Relaxed structures: PbRe on amorphous ZrO2

The learned potential PET-MAD made the oxide and the electrode by melting and quenching. DFT then relaxed the atoms toward forces of 0.1 eV/Å.

A periodic stack of oxide and electrode (O84Pb27Re27Zr42), relaxed in r2SCAN:
180
Lattice="10.5 0 0 0 10.5 0 0 0 27.4769" pbc="T T T"
Zr 3.28 2.263 0.076
Zr 0.949 5.643 0.294
Zr 9.261 9.05 0.568
O 7.915 7.36 0.697
Zr 9.884 2.057 0.811
Zr 6.636 0.738 1.002
O 0.336 3.912 1.107
O 0.1 0.089 1.194
O 3.358 0.181 1.196
O 5.12 2.419 1.202
O 0.089 7.434 1.151
O 4.92 7.859 1.241
O 7.863 2.515 1.384
Zr 6.584 4.127 1.767
O 4.714 5.326 1.799
O 7.592 9.571 1.754
O 2.462 2.369 2.028
O 1.971 5.755 2.166
O 2.417 8.479 2.166
Zr 6.932 7.689 2.367
Zr 1.74 10.41 2.432
Zr 3.703 6.915 2.693
O 7.452 5.647 2.798
O 10.303 2.163 2.945
O 5.79 0.598 3.004
Zr 1.191 3.767 3.148
Zr 4.237 2.101 3.243
Zr 0.641 7.308 3.153
O 8.691 7.773 3.486
O 5.812 3.495 3.6
O 10.381 5.401 3.551
O 0.423 9.327 3.643
O 5.356 7.486 3.869
O 2.79 0.609 4.047
O 8.43 0.39 4.097
O 3.046 3.703 4.126
O 2.389 7.054 4.353
Zr 8.678 5.892 4.552
Zr 9.455 2.067 4.898
O 8.429 3.898 4.867
Zr 6.497 0.347 4.957
O 0.726 3.172 5.123
Zr 9.415 9.334 5.089
O 4.885 1.713 5.218
O 10.292 7.35 5.424
Zr 6.292 3.672 5.531
O 6.886 5.879 5.639
O 7.428 8.98 5.653
Zr 5.728 7.625 5.899
O 4.992 9.677 5.901
Zr 3.231 0.24 5.982
O 7.39 1.905 5.992
O 10.064 0.477 6.077
Zr 2.654 3.685 6.16
Zr 2.03 7.261 6.285
O 4.604 4.19 6.37
O 3.99 7.173 6.627
O 2.037 9.269 6.604
O 1.739 5.341 6.925
O 2.642 1.854 6.971
Pb 10.041 5.106 8.377
Pb 0.229 0.476 8.653
Pb 8.136 2.418 8.713
Pb 6.373 6.529 9.004
Pb 4.388 4.14 9.47
Pb 9.527 8.1 9.46
Pb 6.777 9.903 9.59
Pb 1.261 3.222 10.082
Pb 3.64 0.924 10.336
Pb 3.932 7.989 10.672
Pb 8.518 4.859 11.428
Re 7.263 7.693 11.444
Pb 6.247 2.435 11.482
Pb 1.179 9.282 11.535
Pb 9.189 0.854 11.735
Re 5.509 5.711 11.828
Pb 1.195 5.911 11.816
Re 3.327 3.756 12.175
Re 5.493 10.101 12.238
Re 1.634 1.597 12.535
Re 9.486 7.555 12.645
Re 5.302 7.804 13.331
Re 4.096 1.699 13.415
Re 7.819 9.29 13.4
Re 3.559 5.844 13.576
Re 5.637 4.112 13.817
Re 7.328 6.323 13.792
Re 3.284 9.763 13.753
Re 1.468 3.832 13.977
Re 10.425 9.917 14.173
Re 9.773 5.469 14.265
Pb 9.306 2.539 14.359
Re 5.87 10.429 14.714
Re 1.709 1.409 14.919
Pb 1.661 7.476 15.062
Re 9.43 7.916 15.232
Re 3.632 3.621 15.269
Re 5.249 6.043 15.517
Re 8.291 0.124 15.58
Re 6.125 2.314 15.597
Re 7.521 4.607 15.628
Re 6.93 8.213 15.624
Re 4.298 8.551 15.75
Re 3.832 0.774 15.965
Pb 1.429 3.537 17.075
Pb 0.212 0.397 17.194
Pb 9.725 5.643 17.311
Pb 8.203 2.509 17.702
Pb 3.224 6.384 17.656
Pb 6.13 10.47 17.89
Pb 4.527 2.947 17.977
Pb 6.5 6.086 18.009
Pb 8.727 8.672 18.058
Pb 2.987 9.709 18.169
O 6.552 3.012 20.486
O 4.586 5.203 20.747
O 8.364 5.141 20.991
O 5.325 10.476 20.987
O 0.972 6.987 21.132
O 3.329 1.92 21.221
O 1.783 4.554 21.313
Zr 6.502 6.065 21.253
O 6.934 7.977 21.261
O 8.057 0.986 21.468
Zr 4.892 3.216 21.498
Zr 10.331 5.308 21.458
O 10.209 3.141 21.558
O 1.405 0.306 21.783
Zr 8.12 2.917 21.773
Zr 3.071 6.213 21.84
O 2.911 8.489 21.874
Zr 0.762 8.904 21.869
Zr 6.963 9.915 21.965
Zr 3.614 10.398 21.994
Zr 1.66 2.651 22.207
O 9.263 9.023 22.213
O 5.002 6.734 22.64
O 6.443 4.389 22.659
O 3.479 3.927 22.977
O 5.563 2.076 23.265
O 10.061 5.507 23.357
O 5.272 9.677 23.457
O 3.043 0.747 23.82
O 2.642 6.304 23.795
O 8.521 2.853 23.857
O 0.714 8.499 23.878
O 7.644 10.38 24.092
O 1.22 3.052 24.212
Zr 9.109 8.957 24.223
Zr 5.391 7.718 24.296
O 7.468 7.628 24.351
Zr 6.086 3.777 24.585
O 10.129 0.237 24.88
Zr 5.011 0.84 24.892
Zr 2.83 4.344 24.856
Zr 9.761 4.389 25.019
O 7.718 4.936 25.071
O 4.766 5.301 25.154
O 3.739 8.508 25.222
Zr 8.454 1.396 25.292
Zr 1.937 7.574 25.258
Zr 1.586 0.581 25.366
O 4.149 2.795 25.475
O 6.548 2.028 25.736
O 1.216 5.519 25.669
O 9.233 8.282 26.188
O 3.513 0.569 26.276
O 9.514 2.798 26.346
Zr 7.779 6.598 26.298
O 5.783 7.307 26.306
O 1.655 9.329 26.403
O 9.556 5.578 26.714
O 1.367 1.812 26.935
O 5.643 10.224 27.035
O 3.008 4.35 27.147
O 2.819 7.035 27.165
O 8.476 0.493 27.276
Zr 4.632 5.866 27.274
O 6.523 5.015 27.428
Zr 3.774 9.169 27.382

A periodic stack of oxide and electrode (O84Pb27Re27Zr42), relaxed in r2SCAN:
180
Lattice="10.5 0 0 0 10.5 0 0 0 27.8035" pbc="T T T"
Zr 6.984 5.474 0.066
Zr 2.098 3.041 0.298
O 5.915 9.659 0.308
Zr 7.21 0.944 0.37
O 3.054 1.194 0.526
Zr 9.46 3.3 0.581
O 0.66 4.649 0.885
O 2.994 6.424 1.221
O 0.388 2.091 1.418
O 0.223 7.247 1.356
Zr 9.165 8.788 1.395
O 7.831 2.725 1.591
O 8.707 5.115 1.557
Zr 2.111 8.436 1.731
O 3.431 3.377 1.854
O 5.952 5.029 1.856
O 5.814 1.166 1.969
O 0.483 9.683 2.032
O 8.513 0.169 2.218
O 3.528 9.797 2.419
Zr 3.905 1.38 2.499
Zr 3.924 5.268 2.619
O 8.125 7.779 2.672
Zr 0.107 5.666 2.757
Zr 10.495 0.889 3.064
Zr 7.471 4.321 3.091
O 1.981 1.456 3.521
O 1.84 4.961 3.608
O 2.396 7.805 3.599
O 4.762 6.819 3.651
O 6.098 9.54 3.683
Zr 7.146 0.851 3.756
O 6.315 2.898 3.865
O 9.391 4.596 3.987
O 9.007 1.922 4.051
Zr 4.254 8.863 4.212
O 10.422 7.007 4.319
O 4.34 0.955 4.504
O 4.192 4.301 4.523
Zr 7.309 8.062 4.495
O 7.179 5.824 4.632
O 8.315 9.823 4.81
O 0.392 0.019 5.005
Zr 2.298 0.907 5.421
Zr 2.141 4.198 5.523
Zr 1.61 7.395 5.506
Zr 5.135 5.944 5.616
O 2.893 9.405 5.603
O 0.78 2.634 5.744
Zr 5.321 2.709 5.686
O 5.569 7.94 5.716
O 7.032 1.571 5.817
Zr 9.219 5.724 5.764
Zr 9.191 2.25 6.083
O 3.153 6.142 6.081
O 0.714 5.492 6.225
O 8.497 7.616 6.209
O 3.279 2.545 6.285
Zr 9.607 9.497 6.337
O 8.782 4.05 6.736
O 5.752 4.351 6.654
O 0.634 8.367 6.866
O 9.382 0.698 7.318
Pb 0.898 1.576 9.465
Pb 4.302 4.298 9.529
Pb 4.28 1.079 9.64
Pb 1.659 9.138 9.653
Pb 10.087 4.549 10.122
Pb 4.809 8.289 10.063
Pb 7.445 10.145 10.245
Pb 7.035 5.9 10.276
Pb 9.435 7.828 10.641
Pb 2.159 6.259 10.71
Pb 7.554 2.619 11.276
Re 4.797 2.86 12.003
Pb 1.887 3.269 11.992
Pb 10.325 0.427 12.12
Re 4.704 6.022 12.051
Re 2.86 10.498 12.072
Re 5.435 0.164 12.34
Re 6.695 7.86 12.583
Re 1.17 8.262 12.71
Re 6.735 4.855 13.049
Re 4.071 8.491 13.029
Pb 10.237 5.528 13.222
Re 7.748 0.027 13.381
Re 9.298 8.484 13.609
Re 3.257 1.711 13.945
Re 4.181 4.194 13.984
Re 2.574 6.452 13.963
Re 5.841 1.901 14.248
Re 5.346 6.594 14.527
Re 2.028 9.87 14.523
Re 7.892 6.567 14.567
Pb 8.727 2.655 14.655
Re 5.839 9.369 14.695
Re 1.825 3.984 15.001
Re 0.582 8.04 15.424
Re 6.192 4.301 15.625
Re 3.51 8.084 15.741
Re 4.139 0.216 15.88
Re 1.879 1.642 16.089
Pb 8.41 9.361 16.224
Re 4.057 2.928 16.34
Re 3.61 5.486 16.287
Pb 10.081 5.545 16.488
Re 1.839 9.746 17.063
Pb 6.475 1.292 17.268
Pb 6.416 7.139 17.273
Pb 10.018 1.149 17.56
Pb 1.667 3.937 18.032
Pb 8.092 3.937 17.964
Pb 10.41 8.132 18.305
Pb 3.064 7.349 18.47
Pb 3.398 1.018 18.708
Pb 5.06 4.392 18.657
Pb 0.197 1.622 20.466
O 8.017 8.717 20.662
O 4.598 9.384 20.666
O 0.747 5.119 20.906
O 5.769 2.467 21.327
O 3.396 4.447 21.421
O 1.461 8.121 21.379
Zr 9.821 8.354 21.402
O 8.726 3.156 21.531
Zr 2.333 6.105 21.598
Zr 6.342 9.106 21.619
O 9.919 10.354 21.905
Zr 3.101 9.331 21.99
O 9.162 6.434 22.063
Zr 4.088 2.822 22.236
Zr 9.94 4.542 22.228
O 2.929 0.984 22.37
O 3.754 7.356 22.506
O 7.135 0.131 22.724
Zr 7.059 2.972 22.754
O 6.581 7.517 22.855
O 4.802 9.495 23.297
O 5.577 4.279 23.37
O 1.567 5.978 23.545
O 9.597 8.429 23.608
O 1.723 9.552 23.747
Zr 9.035 10.49 23.743
O 8.329 4.524 23.841
O 5.362 2.01 23.945
O 0.307 3.613 23.876
Zr 8.285 6.64 23.959
O 2.998 3.068 24.13
Zr 1.983 0.99 24.213
Zr 4.917 7.43 24.202
O 8.025 1.877 24.269
Zr 5.923 0.197 24.569
O 10.464 1.092 24.674
Zr 1.053 7.809 24.794
Zr 1.823 4.472 25.007
O 9.943 6.328 25.135
O 7.652 9.689 25.127
O 4.204 5.642 25.204
Zr 9.338 3.042 25.29
Zr 4.931 3.655 25.302
O 6.825 6.909 25.309
O 3.044 7.819 25.258
O 3.354 0.58 25.531
O 5.207 9.012 25.724
O 0.709 3.198 26.428
O 5.823 1.153 26.55
O 1.681 5.932 26.457
O 6.283 4.1 26.649
O 0.359 8.209 26.586
O 3.288 3.758 26.664
O 8.941 4.635 26.821
Zr 6.965 8.515 26.756
O 8.678 2.004 27.009
Zr 3.546 6.775 26.987
Zr 10.267 6.302 27.226
Zr 4.176 10.344 27.234
O 5.545 6.847 27.556
O 8.367 9.8 27.642
O 8.332 7.188 27.695
O 3.091 8.671 27.743

A periodic stack of oxide and electrode (O84Pb27Re27Zr42), relaxed in r2SCAN:
180
Lattice="10.5 0 0 0 10.5 0 0 0 27.5951" pbc="T T T"
Zr 4.732 0.432 0.149
O 3.106 2.005 0.127
O 5.749 5.245 0.146
Zr 7.793 9.309 0.147
O 5.691 2.373 0.238
Zr 4.044 3.948 0.24
Zr 7.786 1.992 0.334
O 9.666 3.083 0.342
O 1.756 7.993 0.541
O 0.982 0.631 0.838
O 9.745 8.638 0.887
O 8.917 0.438 0.976
O 2.959 5.512 1.027
O 3.288 10.054 1.146
O 6.488 0.092 1.237
O 8.053 5.848 1.191
Zr 6.064 6.595 1.639
O 1.451 3.167 1.742
O 0.321 5.652 1.67
O 4.703 8.02 1.911
O 7.358 8.231 2.043
Zr 2.579 1.393 2.203
O 7.711 2.902 2.176
O 4.121 3.58 2.35
Zr 2.661 8.463 2.34
Zr 9.87 3.615 2.377
O 4.601 1.046 2.478
Zr 9.31 6.976 2.461
Zr 10.173 10.3 2.493
Zr 2.403 4.733 2.966
Zr 5.737 9.652 3.036
Zr 5.916 2.487 3.05
O 1.712 10.253 3.128
O 0.33 8.26 3.181
O 10.218 1.787 3.259
O 8.91 5.054 3.416
O 6.027 5.917 3.464
O 2.61 6.727 3.543
O 6.676 0.748 3.934
O 3.938 9.373 3.921
O 0.65 4.156 4.098
O 9.112 9.951 4.146
O 2.539 1.943 4.262
O 8.832 7.196 4.546
O 6.474 8.781 4.836
O 5.72 3.151 4.877
O 3.154 4.674 4.913
Zr 6.45 6.753 5.178
Zr 2.717 10.416 5.199
Zr 0.514 2.303 5.308
Zr 9.55 5.261 5.306
Zr 10.406 8.567 5.328
O 0.711 0.292 5.643
Zr 2.75 6.601 5.587
Zr 7.707 10.27 5.564
O 2.034 8.541 5.718
O 0.566 6.495 5.844
O 9.321 3.317 5.929
Zr 3.701 2.933 6.038
O 4.684 6.806 6.026
O 7.541 5.295 6.093
O 3.94 0.929 6.333
O 7.412 1.398 6.637
Zr 6.927 3.301 6.562
O 8.981 9.092 6.587
O 1.802 2.938 6.66
O 5.117 3.502 7.333
Pb 1.826 5.625 9.012
Pb 8.935 6.601 9.001
Pb 4.824 8.031 9.12
Pb 5.236 0.719 9.239
Pb 7.782 9.485 9.305
Pb 1.581 8.91 9.364
Pb 9.747 1.352 9.722
Pb 7.555 3.677 9.698
Pb 4.367 4.309 10.297
Pb 2.279 1.901 10.395
Re 0.165 4.007 10.915
Re 6.133 6.471 11.235
Re 0.536 6.826 11.326
Re 3.579 9.993 11.389
Re 3.387 7.354 11.573
Re 8.839 5.395 11.718
Re 8.437 7.928 11.665
Re 8.042 0.107 11.951
Re 8.667 2.684 12.158
Re 5.833 8.851 12.228
Re 1.218 9.098 12.247
Pb 5.69 1.433 12.319
Re 2.168 4.976 12.252
Re 6.347 4.299 12.495
Re 10.284 0.47 13.02
Re 0.709 2.914 13.043
Re 3.679 3.241 13.226
Re 2.462 0.865 13.268
Re 4.637 6.299 13.522
Re 7.231 6.547 13.571
Re 9.831 7.111 13.634
Re 3.508 8.875 13.727
Re 1.842 6.905 13.782
Re 8.304 9.177 13.965
Re 8.627 4.429 14.097
Re 0.558 4.788 14.696
Re 5.92 8.418 14.678
Pb 8.605 1.635 15.025
Re 3.137 4.8 14.95
Pb 0.744 9.427 15.195
Pb 4.536 0.505 15.375
Pb 5.948 3.878 15.359
Pb 1.896 2.22 15.979
Pb 8.461 6.774 16.321
Pb 3.728 7.633 16.418
Pb 7.41 9.887 16.869
Pb 9.642 3.761 17.039
Pb 1.228 6.102 17.358
Pb 3.819 4.391 17.758
Pb 10.448 9.015 18.067
Pb 2.802 10.309 18.199
Pb 5.348 1.415 18.365
Pb 6.065 7.425 18.38
Pb 6.92 4.345 18.531
O 1.97 6.161 20.549
O 5.203 1.073 21.019
O 2.867 9.529 20.969
O 4.447 4.244 21.081
O 10.29 8.22 21.201
O 7.326 3.563 21.289
O 6.91 9.225 21.294
Zr 4.884 9.621 21.423
O 0.988 1.375 21.688
Zr 3.571 5.91 21.697
Zr 1.101 9.855 21.745
Zr 5.504 2.824 21.926
O 10.041 4.556 21.902
Zr 0.599 6.377 21.943
O 4.865 7.459 21.966
O 7.415 6.398 22.207
Zr 8.406 8.411 22.193
Zr 0.631 2.974 22.748
Zr 8.141 4.536 22.746
O 1.926 4.671 22.879
O 2.104 7.306 22.96
O 9.454 10.023 23.07
O 9.686 6.96 23.421
O 4.492 10.108 23.371
O 4.242 2.414 23.573
O 4.382 5.452 23.62
O 1.825 9.911 23.572
O 9.413 2.604 23.721
O 6.524 3.662 23.657
Zr 5.957 6.708 23.706
O 6.948 0.95 23.959
O 7.351 8.449 24.076
Zr 3.06 0.852 24.356
O 1.792 2.522 24.463
Zr 8.945 0.733 24.579
Zr 2.961 4.382 24.703
Zr 2.635 8.088 24.746
O 7.569 5.802 24.806
O 4.743 7.972 24.775
Zr 5.928 9.746 24.912
Zr 6.034 2.495 25.212
Zr 9.173 7.426 25.294
O 2.645 6.226 25.628
O 4.706 0.886 25.656
O 4.523 3.776 25.829
O 0.744 7.859 25.766
O 2.526 9.879 25.933
O 0.103 1.026 25.975
O 9.233 9.412 25.955
O 7.455 0.668 26.296
O 7.584 3.349 26.281
O 9.818 5.817 26.487
O 1.917 4.12 26.658
O 7.649 7.449 26.777
Zr 7.779 5.31 26.872
O 5.736 9.307 26.852
Zr 0.63 9.6 26.956
Zr 0.962 2.387 27.243
Zr 1.277 6.164 27.351

A periodic stack of oxide and electrode (O84Pb27Re27Zr42), relaxed in r2SCAN:
180
Lattice="10.5 0 0 0 10.5 0 0 0 27.4134" pbc="T T T"
Zr 0.457 7.084 0.011
O 6.141 3.749 0.111
Zr 7.284 8.604 0.127
Zr 3.667 9.483 0.135
Zr 7.752 5.216 0.204
O 8.145 10.44 0.248
O 8.696 3.05 0.259
Zr 6.863 1.765 0.368
Zr 4.23 5.886 0.528
O 2.238 6 0.677
O 10.45 1.232 1.033
O 8.361 7.194 1.202
O 0.64 3.707 1.307
O 2.656 0.119 1.375
O 3.902 7.885 1.39
O 0.081 8.986 1.369
O 5.324 1.344 1.711
O 3.507 4.068 1.77
O 0.28 6.457 2.021
O 6.198 8.992 1.99
O 8.099 4.577 2.148
O 5.543 6.027 2.166
O 7.735 1.726 2.29
Zr 9.407 2.893 2.284
Zr 1.017 0.14 2.512
Zr 1.701 5.005 2.505
Zr 4.007 2.369 2.845
Zr 9.567 7.778 3.01
Zr 6.793 0.113 3.165
Zr 4.857 7.819 3.213
O 8.614 9.621 3.295
Zr 6.779 5.114 3.549
O 2.298 1.49 3.569
O 10.23 1.459 3.623
O 2.968 6.487 3.628
O 10.456 4.069 3.722
O 5.303 3.652 3.927
O 0.61 9.236 4.045
O 8.094 6.663 4.078
O 5.162 1.082 4.312
O 2.59 3.917 4.354
O 3.566 8.903 4.536
O 6.14 9.043 4.518
O 0.167 6.722 4.676
O 5.528 6.403 4.795
Zr 0.961 2.618 4.942
O 7.782 3.918 4.942
O 7.715 1.02 4.976
Zr 1.961 7.671 5.013
Zr 9.434 10.474 5.125
Zr 3.935 5.096 5.345
Zr 6.232 2.464 5.529
Zr 9.456 5.19 5.469
Zr 7.184 7.614 5.942
Zr 4.901 9.95 5.945
O 8.71 8.85 6.005
O 0.284 1.108 6.109
O 0.205 3.944 6.308
O 2.795 6.387 6.286
O 5.073 3.934 6.53
O 8.18 6.083 6.723
O 5.655 1.064 6.856
O 5.749 8.554 7.015
Pb 2.902 1.599 7.974
Pb 1.829 9.111 8.138
Pb 10.157 2.266 8.664
Pb 9.229 9.739 8.854
Pb 5.286 4.196 9.091
Pb 10.289 6.615 9.06
Pb 7.084 1.648 9.487
Pb 3.411 6.992 9.765
Pb 2.181 3.951 9.903
Pb 4.559 10.18 9.877
Pb 6.999 6.872 10.181
Re 1.572 0.674 10.433
Re 1.243 8.822 11.242
Re 7.35 9.873 11.178
Pb 9.028 3.227 11.548
Re 9.319 8.267 11.459
Re 9.878 0.514 11.634
Re 0.867 6.037 11.597
Re 5.084 8.28 11.876
Pb 4.776 2.409 11.993
Re 8.916 5.833 12.249
Re 1.845 2.04 12.418
Re 2.826 7.418 12.68
Re 2.784 4.569 12.796
Re 3.349 10.422 12.757
Re 5.873 10.405 13.086
Re 7.346 7.809 13.215
Pb 5.529 5.519 13.258
Re 0.198 7.648 13.59
Re 1.014 10.146 13.579
Re 0.513 4.47 13.658
Re 8.887 9.793 13.689
Re 10.27 1.965 13.896
Pb 7.398 2.042 14.328
Re 4.64 8.284 14.434
Re 8.691 5.746 14.66
Re 2.927 5.897 14.933
Re 2.222 8.444 15.186
Re 6.729 9.627 15.369
Pb 4.088 0.448 15.49
Pb 2.239 2.959 15.549
Re 8.978 8.074 15.635
Re 0.54 6.167 15.687
Re 6.601 7.093 15.665
Pb 10.314 0.256 16.323
Pb 9.617 3.546 16.486
Pb 5.092 4.537 16.728
Pb 6.534 1.448 17.345
Pb 4.267 7.498 17.454
Pb 8.066 5.844 17.834
Pb 0.371 7.831 17.89
Pb 2.08 5.002 17.987
Pb 2.51 10.036 17.958
Pb 7.614 9.055 18.087
O 5.528 7.002 20.836
O 0.511 9.779 20.821
O 7.385 1.971 20.886
O 0.652 2.772 20.904
O 7.874 5.385 21.043
O 3.035 1.031 21.214
O 0.33 6.351 21.222
O 5.746 9.933 21.201
Zr 7.556 0.057 21.515
O 4.994 4.039 21.483
O 3.001 7.913 21.462
Zr 7.043 3.676 21.731
Zr 0.873 1.013 21.806
Zr 0.962 8.179 21.83
Zr 0.356 4.494 21.884
Zr 4.133 6.153 21.906
Zr 7.228 6.983 21.886
O 8.39 8.699 22.084
Zr 3.955 9.838 22.103
Zr 3.592 2.729 22.248
O 2.521 4.625 22.218
O 9.443 0.934 22.512
O 8.977 3.833 22.84
O 2.074 9.709 23.108
O 5.788 6.146 23.22
O 1.793 2.127 23.342
O 4.352 1.032 23.44
O 7.168 0.144 23.521
O 6.661 2.988 23.594
O 0.547 5.02 23.844
O 3.348 6.718 23.835
O 8.317 6.75 23.795
O 0.246 8.219 23.793
O 4.761 8.896 23.828
Zr 8.489 1.832 24.119
O 3.884 3.508 24.16
Zr 8.805 8.817 24.266
Zr 2.413 5.038 24.646
Zr 9.141 5.11 24.642
Zr 2.299 8.415 24.831
Zr 5.552 0.071 24.983
Zr 5.387 7.119 25.048
O 9.334 0.116 25.113
Zr 2.74 1.708 25.133
O 9.613 3.067 25.223
O 6.876 8.66 25.323
Zr 5.647 3.531 25.38
O 7.33 4.816 25.537
O 3.33 10.228 25.572
O 7.017 1.656 25.695
O 1.51 6.59 25.674
O 4.424 5.251 25.907
O 1.962 3.53 25.999
O 4.593 1.887 26.054
O 1.042 1.128 26.162
O 3.887 7.792 26.215
O 9.314 8.308 26.355
O 9.651 5.503 26.677
O 1.436 8.9 26.674
Zr 0.243 2.863 26.911
O 6.24 6.742 27.045
O 5.566 10.036 27.02
Zr 10.181 10.183 26.984

A periodic stack of oxide and electrode (O84Pb27Re27Zr42), relaxed in r2SCAN:
180
Lattice="10.5 0 0 0 10.5 0 0 0 27.2945" pbc="T T T"
Zr 5.043 1.067 0.034
Zr 2.38 8.345 0.035
Zr 9.91 0.66 0.225
Zr 2.434 3.132 0.182
Zr 10.314 6.146 0.456
Zr 7.651 3.32 0.574
O 1.117 9.869 0.689
O 3.635 4.667 0.765
O 3.695 9.771 0.897
O 3.872 7.159 1.05
O 0.904 1.966 1.053
O 6.517 7.309 1.071
O 1.132 4.545 1.178
O 6.298 9.99 1.201
O 3.58 1.859 1.397
O 9.007 4.719 1.517
O 1.316 7.216 1.527
O 6.295 4.71 1.632
O 8.869 1.992 1.813
O 6.263 2.099 1.761
O 9.072 9.92 1.828
O 9.34 7.196 2.018
Zr 2.23 0.472 2.11
Zr 2.642 5.763 2.245
Zr 4.875 8.698 2.288
Zr 7.623 6.244 2.527
Zr 7.497 0.54 2.646
Zr 0.007 3.19 2.627
O 1.563 2.024 3.385
Zr 5.764 3.503 3.389
Zr 9.832 8.648 3.372
O 3.575 10.012 3.407
O 4.19 4.949 3.457
O 5.945 7.296 3.537
O 1.043 4.885 3.627
O 3.263 7.369 3.6
O 0.987 9.89 3.635
O 6.008 9.895 3.685
O 7.449 4.732 3.967
O 6.994 1.897 4.213
O 8.375 7.437 4.278
O 8.515 10.028 4.35
O 4.331 2.286 4.355
O 9.758 2.477 4.427
O 0.754 7.527 4.809
Zr 2.384 8.829 4.826
Zr 4.66 6.41 5.003
Zr 6.889 8.625 5.086
Zr 4.704 0.424 5.223
Zr 0.979 1.569 5.312
Zr 0.977 5.542 5.461
O 4.508 8.649 5.509
O 5.5 4.477 5.557
O 2.605 0.253 5.672
Zr 8.262 1.352 5.786
O 1.732 3.32 5.984
Zr 3.799 3.457 6.049
Zr 7.692 5.136 5.965
O 3.025 5.659 5.973
O 9.631 5.387 6.109
O 6.479 6.843 6.112
O 6.652 10.411 6.183
O 10.04 0.764 6.421
O 7.883 3.206 6.692
O 4.548 1.704 6.825
Pb 2.159 8.373 8.067
Re 5.161 2.365 8.643
Re 7.332 2.995 8.599
Pb 7.092 0.148 8.846
Pb 3.225 4.561 8.986
Pb 7.864 5.917 9.331
Pb 0.484 6.17 9.557
Pb 4.771 7.247 9.565
Pb 2.798 0.627 9.707
Pb 10.175 10.347 10.109
Re 5.603 4.242 10.317
Re 1.92 8.548 10.826
Pb 1.529 3.246 11.179
Pb 8.528 3.203 11.214
Pb 5.388 1.397 11.338
Pb 7.249 8.98 11.788
Re 6.469 6.087 11.858
Re 9.164 6.078 12.085
Re 10.15 8.313 12.132
Re 1.623 6.399 12.248
Re 4.075 7.455 12.323
Re 3.578 9.78 12.309
Re 5.544 3.839 12.779
Pb 0.549 0.902 13.267
Re 10.441 4.29 13.303
Re 3.028 4.519 13.395
Re 1.737 8.783 13.541
Re 7.729 4.551 13.979
Pb 3.804 1.683 14.116
Re 7.87 7.177 14.075
Pb 7.76 1.437 14.233
Re 5.362 6.002 14.246
Re 0.189 6.684 14.392
Re 9.563 9.024 14.524
Pb 5.387 8.979 14.63
Re 2.839 6.732 14.676
Re 5.612 3.503 15.421
Re 1.638 4.346 15.38
Re 9.588 4.745 15.759
Pb 0.016 1.981 16.344
Re 3.942 5.107 16.308
Re 6.94 5.742 16.286
Pb 1.499 9.245 16.32
Re 9.054 7.261 16.385
Re 7.756 3.213 16.591
Pb 5.446 1.098 17.193
Pb 4.199 7.738 17.441
Pb 1.275 6.149 17.678
Pb 2.699 2.966 17.852
Pb 7.096 8.404 18.028
Pb 8.328 1.112 18.48
Pb 5.628 4.227 18.566
Pb 8.856 5.005 18.581
Pb 10.161 8.824 18.73
O 2.112 0.966 20.508
O 7.084 7.462 20.771
O 2.874 7.915 20.806
O 1.659 4.547 20.995
O 0.051 6.887 20.97
O 4.978 10.326 21.011
O 10.029 2.875 21.196
O 4.628 5.519 21.325
Zr 3.007 9.811 21.285
O 7.212 1.122 21.46
Zr 1.577 2.491 21.592
O 8.124 4.759 21.613
Zr 10.092 5.072 21.622
Zr 6.692 9.245 21.587
Zr 2.803 6.085 21.727
Zr 6.4 6 21.965
O 3.57 2.594 22.264
Zr 8.266 2.632 22.257
Zr 5.305 1.453 22.428
O 8.628 9.164 22.381
O 1.226 9.781 22.391
Zr 10.458 8.2 22.471
O 6.308 3.276 22.622
O 5.518 7.931 22.766
O 1.688 7.139 23.215
O 0.29 4.158 23.348
O 3.632 10.237 23.279
O 9.686 6.484 23.517
O 6.384 10.285 23.482
O 1.554 1.865 23.633
O 2.855 4.978 23.597
O 9.19 1.344 23.65
O 6.676 5.667 23.941
O 5.041 2.084 24.337
Zr 3.256 3.095 24.34
O 8.342 3.571 24.265
Zr 8.485 10.026 24.303
O 10.357 9.168 24.427
Zr 1.598 10.332 24.365
Zr 4.945 8.969 24.486
Zr 1.143 5.71 24.586
Zr 6.337 3.674 24.759
Zr 10.205 2.8 24.931
O 7.471 8.254 24.869
Zr 8.319 6.194 25.063
O 2.857 9.106 25.46
O 1.636 3.732 25.636
O 4.599 4.472 25.585
O 0.476 0.927 25.749
O 9.956 5.11 25.845
O 5.29 7.444 26.01
O 5.631 10.073 26.037
O 3.406 1.841 26.182
O 1.386 6.807 26.31
O 7.117 4.936 26.431
O 8.437 10.217 26.405
O 6.393 2.386 26.523
O 9.189 2.516 26.681
O 8.755 7.229 26.793
Zr 7.097 8.649 26.896
Zr 5.215 5.752 27.16
